Relaxed crystal structures

TlCu4Te3 (P4/mmm), relaxed in r2SCAN:
{"group": "P4/mmm", "cell": {"a": 4.069, "c": 11.018}, "sites": [["Tl", "1a", 0, 0, 0], ["Cu", "4i", 0, 0.5, 0.341], ["Te", "1b", 0, 0, 0.5], ["Te", "2h", 0.5, 0.5, 0.1963]]}

TlCu4S3 (P4/mmm), relaxed in PBEsol:
{"group": "P4/mmm", "cell": {"a": 3.804, "c": 9.259}, "sites": [["Tl", "1a", 0, 0, 0], ["Cu", "4i", 0, 0.5, 0.3411], ["S", "1b", 0, 0, 0.5], ["S", "2h", 0.5, 0.5, 0.2059]]}

TlCu4Te3 (P4/mmm), no spin, relaxed in r2SCAN:
{"group": "P4/mmm", "cell": {"a": 5.786, "c": 13.541}, "sites": [["Tl", "2g", 0, 0, 0.1361], ["Cu", "8r", 0.2537, 0.2537, 0.3712], ["Te", "1b", 0, 0, 0.5], ["Te", "1d", 0.5, 0.5, 0.5], ["Te", "4i", 0, 0.5, 0.2546]]}

TlCu4Te3 (Pmmm), no spin, relaxed in r2SCAN:
{"group": "Pmmm", "cell": {"a": 4.1, "b": 8.165, "c": 13.382}, "sites": [["Tl", "2q", 0, 0, 0.1394], ["Cu", "4u", 0, 0.2421, 0.3685], ["Cu", "2s", 0.5, 0, 0.3643], ["Cu", "2t", 0.5, 0.5, 0.3755], ["Te", "1c", 0, 0, 0.5], ["Te", "1g", 0, 0.5, 0.5], ["Te", "4v", 0.5, 0.2599, 0.2513]]}
